Relaxed structures: P21/m Nb2Se3(10-1) on Fm-3m NaF(100)

3 cells of Nb2Se3(10-1) on 10 of NaF(100), with [010] along [01-2]; the film is strained by +2.0% and −1.9% in the plane and +0.2% along its normal. The learned potential PET-MAD placed the film on the substrate, for up to three pairs of terminations. DFT then relaxed up to 6 Å on each side of the interface, with the rest of the substrate held and the rest of the film rigid, and the same atoms of each slab alone.

The interface (80 F, 80 Na, 24 Nb and 36 Se atoms), relaxed in r2SCAN+rVV10:
220
Lattice="3.2144 9.6432 0 -9.6432 3.2144 0 0 0 43.2" pbc="T T F"
F -9.641 3.213 7.421
F -6.427 3.213 7.421
F -3.212 3.213 7.421
F 0.002 3.213 7.421
F -6.427 6.427 7.421
F -3.212 6.427 7.421
F 0.002 6.427 7.421
F -6.427 9.641 7.421
F -3.212 9.641 7.421
F 0.002 9.641 7.421
Na -1.607 1.605 7.457
Na -8.035 4.819 7.457
Na -4.821 4.819 7.457
Na -1.607 4.819 7.457
Na -8.035 8.033 7.457
Na -4.821 8.033 7.457
Na -1.607 8.033 7.457
Na 1.608 8.033 7.457
Na -4.821 11.248 7.457
Na -1.607 11.248 7.457
F -4.814 1.611 9.738
F -1.6 1.611 9.738
Na -9.637 3.217 9.732
Na -6.423 3.217 9.732
Na -3.209 3.217 9.732
Na 0.006 3.217 9.732
F -8.028 4.825 9.738
F -4.814 4.825 9.738
F -1.6 4.825 9.738
Na -6.423 6.432 9.732
Na -3.209 6.432 9.732
Na 0.006 6.432 9.732
F -8.028 8.04 9.738
F -4.814 8.04 9.738
F -1.6 8.04 9.738
F 1.615 8.04 9.738
Na -6.423 9.646 9.732
Na -3.209 9.646 9.732
Na 0.006 9.646 9.732
F -4.814 11.254 9.738
F 0 0 12.026
Na -4.822 1.607 12.026
Na -1.607 1.607 12.026
F -6.429 3.214 12.026
F -3.214 3.214 12.026
F 0 3.214 12.026
Na -8.036 4.822 12.026
Na -4.822 4.822 12.026
Na -1.607 4.822 12.026
Na 1.607 4.822 12.026
F -6.429 6.429 12.026
F -3.214 6.429 12.026
F 0 6.429 12.026
Na -4.822 8.036 12.026
Na -1.607 8.036 12.026
Na 1.607 8.036 12.026
F -6.429 9.643 12.026
F -3.214 9.643 12.026
F 0 9.643 12.026
Na -4.822 11.25 12.026
Na 0 0 14.299
F -4.822 1.607 14.299
F -1.607 1.607 14.299
Na -6.429 3.214 14.299
Na -3.214 3.214 14.299
Na 0 3.214 14.299
F -8.036 4.822 14.299
F -4.822 4.822 14.299
F -1.607 4.822 14.299
F 1.607 4.822 14.299
Na -6.429 6.429 14.299
Na -3.214 6.429 14.299
Na 0 6.429 14.299
F -4.822 8.036 14.299
F -1.607 8.036 14.299
F 1.607 8.036 14.299
Na -6.429 9.643 14.299
Na -3.214 9.643 14.299
Na 0 9.643 14.299
F -4.822 11.25 14.299
F 0 0 16.572
Na -4.822 1.607 16.572
Na -1.607 1.607 16.572
F -6.429 3.214 16.572
F -3.214 3.214 16.572
F 0 3.214 16.572
Na -8.036 4.822 16.572
Na -4.822 4.822 16.572
Na -1.607 4.822 16.572
Na 1.607 4.822 16.572
F -6.429 6.429 16.572
F -3.214 6.429 16.572
F 0 6.429 16.572
Na -4.822 8.036 16.572
Na -1.607 8.036 16.572
Na 1.607 8.036 16.572
F -6.429 9.643 16.572
F -3.214 9.643 16.572
F 0 9.643 16.572
Na -4.822 11.25 16.572
Na -0.005 0.003 18.846
F -4.818 1.611 18.83
F -8.031 4.82 18.85
F -4.808 11.254 18.85
F -1.625 1.607 18.867
Na -6.429 3.227 18.857
Na -3.207 3.225 18.866
Na -0.002 3.214 18.862
F -4.816 4.817 18.872
F -1.614 4.82 18.868
F 1.604 4.823 18.852
Na -6.426 6.434 18.86
Na -3.209 6.432 18.869
Na -0.008 6.426 18.874
F -4.815 8.043 18.851
F -1.606 8.047 18.882
F 1.595 8.043 18.857
Na -6.436 9.649 18.851
Na -3.214 9.638 18.857
Na 0.001 9.638 18.869
Na -4.816 1.615 21.024
F -0.005 0.007 21.096
F -0.016 3.216 21.131
Na -8.032 4.832 21.129
Na 1.606 4.826 21.145
F -6.419 6.421 21.132
Na -4.828 8.044 21.124
Na 1.59 8.041 21.146
F -6.425 9.656 21.107
Na -4.827 11.257 21.12
Na -1.61 1.607 21.168
F -6.385 3.189 21.19
F -3.249 3.185 21.218
Na -4.815 4.834 21.179
Na -1.61 4.815 21.176
F -3.206 6.436 21.152
F -0.017 6.439 21.164
Na -1.602 8.032 21.212
F -3.168 9.678 21.188
F -0.05 9.681 21.241
F -8.052 4.843 23.349
F -4.83 8.036 23.335
F -4.775 11.277 23.332
Na 0 0.008 23.354
F -1.639 1.61 23.413
Na 0.006 3.22 23.445
F -1.613 4.841 23.446
Na -3.229 6.433 23.44
F -8.031 8.04 23.367
F 1.609 8.043 23.369
Na -6.422 9.658 23.41
Na -6.509 3.294 23.512
F -4.778 4.771 23.451
Na -6.443 6.441 23.473
Na 0.023 6.422 23.511
Na -3.29 9.611 23.481
Na -3.147 3.231 23.569
F -1.646 8.078 23.561
Na 0.066 9.602 23.638
F -1.474 11.198 24.723
Se -6.395 12.785 26.247
Se -8.582 6.388 26.345
Se -4.903 6.958 26.34
Se -7.457 9.629 26.253
Se -3.911 10.145 26.317
Se -6.042 3.803 26.377
Se -2.359 2.538 26.712
Se -1.308 5.767 26.728
Se -0.202 8.956 26.725
Nb -1.521 11.18 26.952
Nb -2.552 7.997 27.141
Nb -3.651 4.736 27.156
Nb -6.705 5.872 27.965
Nb -5.681 8.966 27.952
Nb -4.633 12.162 27.966
Nb -0.148 1.641 28.114
Nb 1.051 5.073 28.091
Nb 2.077 8.239 28.14
Nb -3.203 2.817 29.172
Nb -2.115 6.027 29.218
Nb -1.062 9.244 29.171
Se -2.35 11.455 29.395
Se -4.477 5.03 29.521
Se -3.411 8.243 29.506
Se -7.883 4.385 29.712
Se -6.818 7.613 29.783
Se -5.74 10.784 29.776
Se -0.758 3.78 29.85
Se 0.33 7.005 29.88
Se 1.381 10.21 29.876
Se -3.346 2.862 32.176
Se -2.275 6.077 32.176
Se -1.204 9.291 32.176
Se -5.824 5.475 32.322
Se -4.753 8.689 32.322
Se -3.682 11.904 32.322
Se 0.428 1.608 32.54
Se 1.499 4.822 32.54
Se 2.571 8.036 32.54
Nb -0.867 3.825 32.807
Nb 0.205 7.039 32.807
Nb 1.276 10.253 32.807
Nb -4.019 4.871 33.982
Nb -2.948 8.086 33.982
Nb -1.877 11.3 33.982
Nb -6.883 4.043 34.14
Nb -5.811 7.258 34.14
Nb -4.74 10.472 34.14
Nb -0.418 1.894 34.862
Nb 0.654 5.108 34.862
Nb 1.725 8.323 34.862
Se -1.66 4.09 35.307
Se -0.588 7.304 35.307
Se 0.483 10.519 35.307
Se -7.725 6.111 35.686
Se -6.654 9.325 35.686
Se -5.582 12.539 35.686
Se -5.09 3.446 35.842
Se -4.019 6.66 35.842
Se -2.948 9.875 35.842

The strained slab of P21/m Nb2Se3(10-1) alone (24 Nb and 36 Se atoms), relaxed in r2SCAN+rVV10:
60
Lattice="3.2144 9.6432 0 -9.6432 3.2144 0 0 0 23.04" pbc="T T F"
Se -8.556 6.399 6.712
Se -0.003 0.013 6.763
Se -6.013 3.759 6.826
Se 2.118 6.379 6.769
Se -4.936 6.987 6.828
Se -3.858 10.192 6.817
Se -2.427 2.587 7.254
Se -1.365 5.775 7.253
Se -0.274 8.998 7.258
Nb -3.711 4.787 7.682
Nb -2.616 7.989 7.686
Nb -1.542 11.211 7.687
Nb -5.68 9.065 8.437
Nb -4.639 12.192 8.435
Nb -6.796 5.808 8.452
Nb -0.087 1.901 8.612
Nb 0.914 4.913 8.612
Nb 2.076 8.218 8.555
Nb -3.235 2.833 9.747
Nb -2.16 6.057 9.746
Nb -1.075 9.263 9.753
Se -4.534 5.058 10.044
Se -3.45 8.275 10.047
Se -2.383 11.478 10.047
Se -7.921 4.386 10.235
Se -6.84 7.629 10.23
Se -5.769 10.83 10.251
Se -0.775 3.805 10.397
Se 0.304 7.013 10.362
Se 1.379 10.235 10.364
Se -3.368 2.882 12.698
Se -2.296 6.096 12.698
Se -1.225 9.311 12.698
Se -5.846 5.495 12.843
Se -4.774 8.709 12.843
Se -3.703 11.923 12.843
Se 0.407 1.627 13.061
Se 1.478 4.842 13.061
Se 2.55 8.056 13.061
Nb -0.888 3.844 13.329
Nb 0.184 7.058 13.329
Nb 1.255 10.273 13.329
Nb -4.04 4.891 14.504
Nb -2.969 8.105 14.504
Nb -1.898 11.319 14.504
Nb -6.904 4.063 14.662
Nb -5.832 7.277 14.662
Nb -4.761 10.492 14.662
Nb -0.439 1.913 15.384
Nb 0.633 5.128 15.384
Nb 1.704 8.342 15.384
Se -1.681 4.11 15.829
Se -0.609 7.324 15.829
Se 0.462 10.538 15.829
Se -7.746 6.13 16.208
Se -6.675 9.344 16.208
Se -5.603 12.559 16.208
Se -5.112 3.465 16.364
Se -4.04 6.68 16.364
Se -2.969 9.894 16.364
